Relaxed structures: Cmcm CaTi2O4(001) on Fm-3m HfB12(110)

5 cells of CaTi2O4(001) on 2 of HfB12(110), with [1-10] along [1-10]; the film is strained by +3.3% and −0.3% in the plane and −0.8% along its normal. The learned potential PET-MAD placed the film on the substrate, for up to three pairs of terminations. DFT then relaxed up to 6 Å on each side of the interface, with the rest of the substrate held and the rest of the film rigid, and the same atoms of each slab alone.

The interface (96 B, 15 Ca, 8 Hf, 60 O and 30 Ti atoms), relaxed in r2SCAN+rVV10:
209
Lattice="5.2068 0 0 0 14.7272 0 0 0 38.4" pbc="T T F"
B 1.742 3.676 7.293
B 3.484 3.676 7.293
Hf 0.009 7.362 7.325
B 1.742 11.04 7.293
B 3.484 11.04 7.293
Hf 0.009 14.726 7.325
B 0.835 2.297 7.568
B 4.382 2.289 7.565
B 0.838 5.055 7.587
B 4.381 5.064 7.58
B 0.835 9.661 7.568
B 4.382 9.653 7.565
B 0.838 12.419 7.587
B 4.381 12.428 7.58
B 2.596 0.001 7.673
B 2.596 7.365 7.673
B 5.2 3.675 8.441
B 5.2 11.039 8.441
B 1.718 1.183 8.535
B 3.499 1.168 8.529
B 1.718 6.181 8.539
B 3.5 6.196 8.532
B 1.718 8.546 8.535
B 3.499 8.532 8.529
B 1.718 13.545 8.539
B 3.5 13.559 8.532
B 0.845 0.002 9.565
B 4.37 0.002 9.567
B 0.845 7.366 9.565
B 4.37 7.365 9.567
Hf 2.606 3.687 9.688
Hf 2.606 11.051 9.688
B 0 3.682 10.19
B 0 11.045 10.19
B 1.734 1.29 10.325
B 3.475 1.29 10.321
B 1.735 6.077 10.326
B 3.475 6.078 10.324
B 1.734 8.653 10.325
B 3.475 8.654 10.321
B 1.735 13.441 10.326
B 3.475 13.441 10.324
B 0.882 2.461 11.146
B 4.327 2.459 11.146
B 0.882 4.905 11.145
B 4.325 4.905 11.145
B 0.882 9.825 11.146
B 4.327 9.823 11.146
B 0.882 12.268 11.145
B 4.325 12.268 11.145
B 2.606 0.002 11.199
B 2.606 7.366 11.199
Hf 0.036 7.347 11.92
Hf 0.011 14.715 11.97
B 1.784 3.672 12.097
B 3.466 3.674 12.121
B 1.733 11.056 12.091
B 3.421 11.059 12.073
B 0.825 9.725 12.85
B 2.572 0.002 12.914
B 2.631 7.349 12.904
B 4.278 9.817 12.95
B 4.321 12.346 12.906
B 0.874 12.381 12.889
B 0.878 2.425 12.977
B 4.327 2.361 12.964
B 0.91 4.911 12.992
B 4.355 4.982 12.954
B 1.706 8.557 13.673
B 0.058 11.07 13.655
B 3.527 1.146 13.849
B 1.697 1.209 13.83
B 1.704 13.518 13.818
B 3.521 13.531 13.802
B 5.112 3.679 13.867
B 1.797 6.087 13.864
B 3.571 6.186 13.854
B 3.456 8.664 13.886
Hf 2.572 11.142 14.414
Hf 2.616 3.61 14.507
B 4.516 7.437 14.675
B 0.988 7.388 14.863
B 4.403 14.626 14.903
B 0.903 14.703 15.01
B 1.939 8.818 15.337
B 0.037 11.011 15.259
B 1.771 1.444 15.618
B 4.92 3.747 15.594
B 1.836 5.996 15.629
B 1.699 13.264 15.587
B 3.524 1.179 15.655
B 3.656 6.439 15.736
B 3.64 8.506 15.699
B 3.43 13.306 15.661
B 0.859 9.876 16.042
B 4.248 11.869 16.229
B 4.417 9.964 16.325
B 1.005 2.844 16.351
B 0.967 4.63 16.447
B 2.312 7.524 16.375
B 0.874 11.99 16.405
B 2.336 14.652 16.355
B 4.448 2.322 16.49
B 4.375 5.181 16.621
O 3.461 4.954 17.806
O 2.097 7.866 17.773
O 1.201 11.451 17.752
O 4.083 2.357 17.894
O 0.043 14.071 17.975
Ti 3.644 0.364 18.075
Ti 2.284 3.34 18.202
Ti 1.41 6.019 18.186
Ti 0.23 9.141 18.254
Ti 4.489 12.217 18.337
O 4.997 7.269 18.948
O 1.805 1.508 19.099
O 2.943 13.317 19.077
O 0.85 4.375 19.243
O 3.941 10.351 19.167
Ti 3.27 8.404 19.448
Ti 1.201 14.343 19.434
Ti 4.29 5.417 19.534
Ti 2.141 11.447 19.487
Ti 0.058 2.563 19.571
O 1.398 9.535 19.79
O 2.505 6.462 19.889
O 4.501 0.747 19.957
O 3.484 3.616 20.016
O 0.399 12.48 20.005
Ca 2.858 1.802 21.313
Ca 0.858 7.695 21.253
O 3.808 8.588 21.348
Ca 4.941 10.639 21.321
Ca 3.947 13.623 21.316
O 0.676 2.741 21.415
Ca 1.861 4.743 21.363
O 4.876 5.704 21.405
O 2.758 11.596 21.381
O 1.721 14.521 21.384
O 4.479 0.655 22.765
O 3.438 3.601 22.765
O 2.396 6.546 22.765
O 1.355 9.492 22.765
O 0.314 12.437 22.765
Ti 0.092 2.542 23.203
Ti 4.258 5.487 23.203
Ti 3.216 8.433 23.203
Ti 2.175 11.378 23.203
Ti 1.134 14.324 23.203
O 1.78 1.433 23.827
O 0.739 4.378 23.827
O 4.904 7.324 23.827
O 3.863 10.269 23.827
O 2.822 13.214 23.827
Ti 3.463 0.323 24.458
Ti 2.421 3.268 24.458
Ti 1.38 6.214 24.458
Ti 0.339 9.159 24.458
Ti 4.504 12.105 24.458
O 4.287 2.213 24.893
O 3.246 5.158 24.893
O 2.204 8.104 24.893
O 1.163 11.049 24.893
O 0.122 13.995 24.893
O 2.872 0.14 26.317
Ca 0.669 1.065 26.317
O 1.83 3.085 26.317
Ca 4.835 4.011 26.317
O 0.789 6.03 26.317
Ca 3.793 6.956 26.317
O 4.955 8.976 26.317
Ca 2.752 9.902 26.317
O 3.913 11.921 26.317
Ca 1.71 12.847 26.317
O 4.274 2.222 27.732
O 3.233 5.167 27.732
O 2.192 8.113 27.732
O 1.15 11.058 27.732
O 0.109 14.004 27.732
Ti 3.473 0.333 28.137
Ti 2.431 3.279 28.137
Ti 1.39 6.224 28.137
Ti 0.348 9.17 28.137
Ti 4.514 12.115 28.137
O 1.786 1.432 28.761
O 0.744 4.377 28.761
O 4.91 7.323 28.761
O 3.868 10.268 28.761
O 2.827 13.213 28.761
Ti 0.118 2.53 29.443
Ti 4.283 5.475 29.443
Ti 3.242 8.421 29.443
Ti 2.2 11.366 29.443
Ti 1.159 14.312 29.443
O 4.486 0.644 29.899
O 3.445 3.59 29.899
O 2.403 6.535 29.899
O 1.362 9.481 29.899
O 0.32 12.426 29.899
Ca 2.773 1.762 31.095
O 0.805 2.741 31.139
Ca 1.732 4.708 31.095
O 4.97 5.686 31.139
Ca 0.691 7.653 31.095
O 3.929 8.632 31.139
Ca 4.856 10.599 31.095
O 2.887 11.577 31.139
Ca 3.815 13.544 31.095
O 1.846 14.522 31.139

The strained slab of Cmcm CaTi2O4(001) alone (15 Ca, 60 O and 30 Ti atoms), relaxed in r2SCAN+rVV10:
105
Lattice="5.2068 0 0 0 14.7272 0 0 0 26.88" pbc="T T F"
O 4.18 2.217 6.8
O 3.138 5.163 6.8
O 2.097 8.108 6.8
O 1.055 11.053 6.8
O 0.014 13.999 6.8
Ti 3.631 0.386 7.351
Ti 2.589 3.332 7.351
Ti 1.548 6.277 7.351
Ti 0.506 9.222 7.351
Ti 4.671 12.168 7.351
O 1.857 1.47 7.855
O 0.816 4.416 7.855
O 4.981 7.361 7.855
O 3.94 10.307 7.856
O 2.899 13.252 7.855
Ti 0.177 2.569 8.389
Ti 4.342 5.515 8.389
Ti 3.301 8.46 8.389
Ti 2.26 11.406 8.389
Ti 1.218 14.351 8.389
O 4.534 0.683 8.95
O 3.492 3.628 8.95
O 2.451 6.574 8.95
O 1.41 9.519 8.95
O 0.368 12.465 8.95
Ca 2.893 1.812 10.317
O 0.714 2.75 10.288
Ca 1.852 4.758 10.317
O 4.879 5.696 10.288
Ca 0.81 7.703 10.317
O 3.838 8.641 10.288
Ca 4.976 10.648 10.317
O 2.797 11.586 10.288
Ca 3.934 13.594 10.317
O 1.755 14.532 10.288
O 4.502 0.667 11.701
O 3.46 3.613 11.701
O 2.419 6.558 11.701
O 1.377 9.504 11.701
O 0.336 12.449 11.701
Ti 0.114 2.554 12.138
Ti 4.28 5.5 12.138
Ti 3.239 8.445 12.138
Ti 2.197 11.39 12.138
Ti 1.156 14.336 12.138
O 1.802 1.445 12.763
O 0.761 4.39 12.763
O 4.927 7.336 12.763
O 3.885 10.281 12.763
O 2.844 13.226 12.763
Ti 3.485 0.335 13.393
Ti 2.444 3.28 13.393
Ti 1.402 6.226 13.393
Ti 0.361 9.171 13.393
Ti 4.527 12.117 13.393
O 4.309 2.225 13.829
O 3.268 5.17 13.829
O 2.227 8.116 13.829
O 1.185 11.061 13.829
O 0.144 14.007 13.829
O 2.894 0.152 15.253
Ca 0.691 1.078 15.252
O 1.853 3.097 15.253
Ca 4.857 4.023 15.252
O 0.811 6.043 15.253
Ca 3.815 6.969 15.252
O 4.977 8.988 15.253
Ca 2.774 9.914 15.252
O 3.935 11.934 15.253
Ca 1.733 12.859 15.252
O 4.296 2.234 16.668
O 3.255 5.179 16.668
O 2.214 8.125 16.668
O 1.172 11.07 16.668
O 0.131 14.016 16.668
Ti 3.495 0.345 17.073
Ti 2.453 3.291 17.073
Ti 1.412 6.236 17.073
Ti 0.371 9.182 17.073
Ti 4.536 12.127 17.073
O 1.808 1.444 17.697
O 0.766 4.389 17.697
O 4.932 7.335 17.697
O 3.89 10.28 17.697
O 2.849 13.226 17.697
Ti 0.14 2.542 18.378
Ti 4.305 5.487 18.378
Ti 3.264 8.433 18.378
Ti 2.223 11.378 18.378
Ti 1.181 14.324 18.378
O 4.508 0.657 18.834
O 3.467 3.602 18.834
O 2.425 6.548 18.834
O 1.384 9.493 18.834
O 0.343 12.438 18.834
Ca 2.796 1.774 20.031
Ca 1.754 4.72 20.031
Ca 0.713 7.665 20.031
Ca 4.878 10.611 20.031
Ca 3.837 13.556 20.031
O 0.827 2.753 20.075
O 4.992 5.698 20.075
O 3.951 8.644 20.075
O 2.91 11.589 20.075
O 1.868 14.534 20.075

The interface (96 B, 15 Ca, 8 Hf, 60 O and 30 Ti atoms), relaxed in r2SCAN+rVV10:
209
Lattice="5.2068 0 0 0 14.7272 0 0 0 38.4" pbc="T T F"
B 2.17 -0.001 7.203
B 4.588 2.184 7.246
B 0.958 2.848 7.203
B 0.966 4.519 7.199
B 4.606 5.2 7.237
B 2.17 7.362 7.203
B 4.588 9.548 7.246
B 0.958 10.212 7.203
B 0.966 11.883 7.199
B 4.606 12.563 7.237
B 3.556 0.953 7.608
B 3.558 6.418 7.596
B 3.556 8.316 7.608
B 3.558 13.782 7.596
B 1.786 1.474 7.869
B 4.828 3.688 7.94
B 1.796 5.884 7.878
B 1.786 8.838 7.869
B 4.828 11.052 7.94
B 1.796 13.248 7.878
B 0.968 7.361 8.563
B 0.968 14.725 8.563
B 4.478 7.361 8.74
B 4.478 14.725 8.74
Hf 2.622 3.681 9.005
Hf 2.622 11.045 9.005
B 3.503 1.242 9.567
B 1.746 1.273 9.632
B 5.108 3.683 9.637
B 1.748 6.088 9.634
B 3.5 6.12 9.564
B 1.746 8.637 9.632
B 3.503 8.605 9.567
B 5.108 11.047 9.637
B 1.748 13.452 9.634
B 3.5 13.483 9.564
B 2.603 -0.001 10.485
B 0.878 2.441 10.471
B 4.319 2.39 10.491
B 0.876 4.924 10.474
B 4.315 4.973 10.489
B 2.603 7.363 10.485
B 0.878 9.805 10.471
B 4.319 9.754 10.491
B 0.876 12.288 10.474
B 4.315 12.336 10.489
Hf 0 0 11.362
B 1.768 3.682 11.362
B 3.439 3.682 11.362
Hf 0 7.364 11.362
B 1.768 11.045 11.362
B 3.439 11.045 11.362
B 2.652 14.725 12.136
B 2.592 7.392 12.201
B 0.866 12.242 12.249
B 4.309 12.297 12.241
B 0.881 2.466 12.267
B 4.318 2.451 12.276
B 0.849 4.951 12.281
B 4.282 4.952 12.297
B 0.835 9.823 12.269
B 4.268 9.765 12.283
B 1.784 1.275 13.027
B 1.767 13.445 12.962
B 3.519 1.236 13.061
B 1.682 6.167 13.107
B 1.683 8.631 13.08
B 3.485 13.447 13.083
B 5.172 3.689 13.231
B 3.475 6.166 13.153
B 3.432 8.65 13.248
B 5.098 11.046 13.192
Hf 2.577 11.086 13.696
Hf 2.532 3.743 13.755
B 0.969 14.683 13.812
B 4.496 14.689 13.773
B 4.411 7.395 14.057
B 0.903 7.442 14.164
B 1.923 13.388 14.736
B 3.619 0.964 14.847
B 1.855 1.179 14.773
B 1.89 8.879 14.819
B 1.699 6.08 14.884
B 4.95 11.067 14.933
B 3.675 13.666 14.896
B 5.074 3.61 14.994
B 3.433 6.25 14.994
B 3.587 8.514 15.119
B 1.053 12.114 15.473
B 0.938 2.289 15.672
B 1.089 10.187 15.707
B 4.467 2.127 15.77
B 4.354 4.978 15.813
B 2.259 7.437 15.805
B 2.634 14.685 15.815
B 0.857 4.969 15.869
B 4.612 12.514 15.875
B 3.494 3.524 15.997
B 4.626 9.703 16.045
Hf 0.257 14.714 16.078
B 1.818 3.587 16.171
B 3.768 11.154 16.405
Hf 5.032 7.201 16.52
B 2.099 11.282 16.669
O 3.815 6.05 17.979
O 1.614 11.738 17.973
Ti 3.16 4.112 18.146
O 2.584 8.945 18.072
Ti 0.831 9.869 18.05
O 0.439 14.721 18.107
O 4.801 3.011 18.189
Ti 3.945 1.197 18.312
Ti 2.083 7.008 18.288
Ti 4.913 12.788 18.356
O 0.173 8.064 18.765
O 2.378 2.261 19.111
O 3.383 13.972 19.146
O 1.512 5.102 19.152
O 4.443 10.953 19.169
Ti 4.993 6.175 19.545
Ti 1.65 0.32 19.587
Ti 0.69 3.292 19.606
Ti 3.539 9.255 19.631
Ti 2.706 12.077 19.646
O 4.098 4.427 20.042
O 0.886 13.134 20.019
O 5.05 1.421 20.076
O 2.929 7.403 20.076
O 1.887 10.217 20.117
Ca 3.442 2.568 21.388
Ca 2.462 5.521 21.372
Ca 0.297 11.369 21.413
Ca 4.467 14.335 21.397
O 2.253 0.538 21.469
O 1.259 3.498 21.52
O 0.214 6.448 21.459
Ca 1.306 8.441 21.489
O 4.343 9.363 21.507
O 3.315 12.31 21.489
O 5.024 1.402 22.869
O 3.982 4.347 22.869
O 2.941 7.293 22.869
O 1.899 10.238 22.869
O 0.858 13.184 22.869
Ti 1.678 0.343 23.306
Ti 0.637 3.289 23.306
Ti 4.802 6.234 23.306
Ti 3.761 9.18 23.306
Ti 2.719 12.125 23.306
O 2.325 2.179 23.931
O 1.283 5.125 23.931
O 0.242 8.07 23.931
O 4.407 11.015 23.931
O 3.366 13.961 23.931
Ti 4.007 1.069 24.561
Ti 2.966 4.015 24.561
Ti 1.925 6.96 24.561
Ti 0.883 9.906 24.561
Ti 5.049 12.851 24.561
O 0.666 0.014 24.997
O 4.831 2.96 24.997
O 3.79 5.905 24.997
O 2.749 8.85 24.997
O 1.707 11.796 24.997
O 3.416 0.886 26.421
Ca 1.214 1.812 26.421
O 2.375 3.832 26.421
Ca 0.172 4.758 26.421
O 1.333 6.777 26.421
Ca 4.338 7.703 26.421
O 0.292 9.723 26.421
Ca 3.296 10.648 26.421
O 4.457 12.668 26.421
Ca 2.255 13.594 26.421
O 0.653 0.023 27.836
O 4.819 2.969 27.836
O 3.777 5.914 27.836
O 2.736 8.859 27.836
O 1.694 11.805 27.836
Ti 4.017 1.08 28.241
Ti 2.976 4.025 28.241
Ti 1.934 6.971 28.241
Ti 0.893 9.916 28.241
Ti 5.058 12.862 28.241
O 2.33 2.178 28.865
O 1.288 5.124 28.865
O 0.247 8.069 28.865
O 4.413 11.015 28.865
O 3.371 13.96 28.865
Ti 1.703 0.331 29.547
Ti 0.662 3.276 29.547
Ti 4.827 6.222 29.547
Ti 3.786 9.167 29.547
Ti 2.745 12.113 29.547
O 5.03 1.391 30.003
O 3.989 4.337 30.003
O 2.947 7.282 30.003
O 1.906 10.227 30.003
O 0.865 13.173 30.003
O 2.39 0.542 31.243
Ca 3.318 2.509 31.199
O 1.349 3.487 31.243
Ca 2.276 5.454 31.199
O 0.308 6.433 31.243
Ca 1.235 8.4 31.199
O 4.473 9.378 31.243
Ca 0.194 11.345 31.199
O 3.432 12.324 31.243
Ca 4.359 14.291 31.199

The interface (96 B, 15 Ca, 8 Hf, 60 O and 30 Ti atoms), relaxed in r2SCAN+rVV10:
209
Lattice="5.2068 0 0 0 14.7272 0 0 0 38.4" pbc="T T F"
B 4.049 2.258 6.862
B 4.047 5.118 6.867
B 4.049 9.621 6.862
B 4.047 12.481 6.867
B 4.699 3.687 7.117
B 4.699 11.051 7.117
B 3.295 0.945 7.427
B 3.285 6.425 7.431
B 3.295 8.308 7.427
B 3.285 13.789 7.431
B 4.584 0 8.229
B 4.584 7.364 8.229
B 1.092 0.001 8.351
B 1.092 7.365 8.351
Hf 2.783 3.685 8.562
Hf 2.783 11.049 8.562
B 1.97 1.356 8.795
B 5.17 3.684 8.834
B 1.971 6.011 8.798
B 1.97 8.72 8.795
B 5.17 11.047 8.834
B 1.971 13.375 8.798
B 3.624 1.178 9.149
B 3.624 6.188 9.15
B 3.624 8.541 9.149
B 3.624 13.552 9.15
B 1.024 2.576 9.712
B 1.024 4.787 9.711
B 1.024 9.94 9.712
B 1.024 12.151 9.711
B 2.424 0.002 9.877
B 4.456 2.408 9.924
B 4.456 4.958 9.921
B 2.424 7.365 9.877
B 4.456 9.771 9.924
B 4.456 12.322 9.921
B 1.851 3.682 10.82
B 3.533 3.684 10.818
B 1.851 11.045 10.82
B 3.533 11.048 10.818
Hf 5.1 0.002 10.948
Hf 5.1 7.366 10.948
B 2.541 0 11.569
B 0.896 2.409 11.568
B 0.897 4.954 11.568
B 2.541 7.364 11.569
B 0.896 9.773 11.568
B 0.897 12.318 11.568
B 4.363 2.417 11.668
B 4.364 4.946 11.667
B 4.363 9.781 11.668
B 4.364 12.309 11.667
B 1.731 1.236 12.402
B 3.515 6.166 12.449
B 1.718 8.576 12.359
B 1.752 6.086 12.464
B 0.022 11.039 12.508
B 1.74 13.463 12.541
B 3.534 13.557 12.481
B 3.463 1.307 12.621
B 5.172 3.674 12.579
B 3.466 8.623 12.57
Hf 2.654 11.101 13.121
Hf 2.652 3.863 13.181
B 4.467 7.347 13.341
B 4.491 0.048 13.371
B 0.937 7.334 13.376
B 0.965 0.065 13.537
B 2.023 1.504 14.046
B 1.951 8.697 14.003
B 5.064 11.041 14.162
B 5.005 3.63 14.329
B 1.783 6.041 14.259
B 3.53 6.231 14.318
B 1.731 13.42 14.331
B 3.515 13.707 14.335
B 3.66 8.413 14.433
B 3.679 1.031 14.526
B 1.055 9.875 14.717
B 1.151 2.693 14.928
B 4.371 12.391 14.962
B 1.005 4.746 15.08
B 2.325 0.079 15.179
B 4.367 5.025 15.178
B 2.463 7.46 15.225
B 4.648 9.606 15.233
B 0.858 12.208 15.202
B 4.721 2.219 15.465
Hf 0.154 7.064 15.729
B 1.969 10.874 15.712
B 3.612 10.98 15.671
B 3.691 3.614 15.89
Hf 5.175 14.459 16.106
B 1.987 3.615 16.157
B 0.906 9.607 16.389
B 1.065 2.132 16.59
B 4.603 12.081 16.584
B 2.097 0.662 16.798
B 1.002 4.934 16.858
B 1.809 8.152 16.902
B 4.623 10.366 16.898
B 4.421 4.828 16.981
B 0.949 11.323 16.951
B 4.813 2.995 17.166
O 3.522 5.313 18.067
O 2.451 8.23 18.16
O 5.018 14.417 18.213
O 4.06 2.518 18.288
O 1.263 11.499 18.324
Ti 2.206 3.562 18.492
Ti 1.504 6.404 18.49
Ti 3.282 0.617 18.677
Ti 0.419 9.33 18.651
Ti 4.45 12.389 18.751
O 5.106 7.504 19.436
O 1.795 1.784 19.539
O 2.874 13.517 19.496
O 0.817 4.697 19.551
O 4.005 10.576 19.682
Ti 1.031 14.636 19.821
Ti 4.282 5.692 19.936
Ti 3.349 8.642 19.887
Ti 0.057 2.819 19.955
Ti 2.256 11.639 19.969
O 3.457 3.921 20.333
O 2.582 6.717 20.276
O 1.485 9.723 20.29
O 4.505 0.997 20.39
O 0.328 12.807 20.354
Ca 2.856 2.083 21.721
Ca 1.861 5.009 21.73
Ca 0.881 7.94 21.691
Ca 4.996 10.904 21.744
Ca 3.915 13.894 21.744
O 1.693 0.073 21.796
O 0.67 3.028 21.813
O 4.874 5.943 21.807
O 3.867 8.836 21.793
O 2.793 11.861 21.832
O 4.489 0.921 23.179
O 3.448 3.866 23.179
O 2.406 6.811 23.179
O 1.365 9.757 23.179
O 0.324 12.702 23.179
Ti 0.102 2.807 23.617
Ti 4.268 5.753 23.617
Ti 3.226 8.698 23.617
Ti 2.185 11.644 23.617
Ti 1.143 14.589 23.617
O 1.79 1.698 24.241
O 0.749 4.643 24.241
O 4.914 7.589 24.241
O 3.873 10.534 24.241
O 2.832 13.48 24.241
Ti 3.473 0.588 24.872
Ti 2.431 3.534 24.872
Ti 1.39 6.479 24.872
Ti 0.349 9.425 24.872
Ti 4.514 12.37 24.872
O 4.297 2.478 25.307
O 3.256 5.424 25.307
O 2.214 8.369 25.307
O 1.173 11.315 25.307
O 0.132 14.26 25.307
O 2.882 0.405 26.731
Ca 0.679 1.331 26.731
O 1.84 3.35 26.731
Ca 4.845 4.276 26.731
O 0.799 6.296 26.731
Ca 3.803 7.222 26.731
O 4.964 9.241 26.731
Ca 2.762 10.167 26.731
O 3.923 12.187 26.731
Ca 1.72 13.113 26.731
O 4.284 2.487 28.146
O 3.243 5.433 28.146
O 2.201 8.378 28.146
O 1.16 11.324 28.146
O 0.119 14.269 28.146
Ti 3.482 0.599 28.551
Ti 2.441 3.544 28.551
Ti 1.4 6.489 28.551
Ti 0.358 9.435 28.551
Ti 4.524 12.38 28.551
O 1.795 1.697 29.175
O 0.754 4.642 29.175
O 4.92 7.588 29.175
O 3.878 10.533 29.175
O 2.837 13.479 29.175
Ti 0.128 2.795 29.857
Ti 4.293 5.741 29.857
Ti 3.252 8.686 29.857
Ti 2.21 11.631 29.857
Ti 1.169 14.577 29.857
O 4.496 0.91 30.313
O 3.454 3.855 30.313
O 2.413 6.801 30.313
O 1.372 9.746 30.313
O 0.33 12.691 30.313
Ca 2.783 2.028 31.509
Ca 1.742 4.973 31.509
Ca 0.701 7.919 31.509
Ca 4.866 10.864 31.509
Ca 3.825 13.809 31.509
O 1.856 0.061 31.553
O 0.815 3.006 31.553
O 4.98 5.951 31.553
O 3.939 8.897 31.553
O 2.897 11.842 31.553
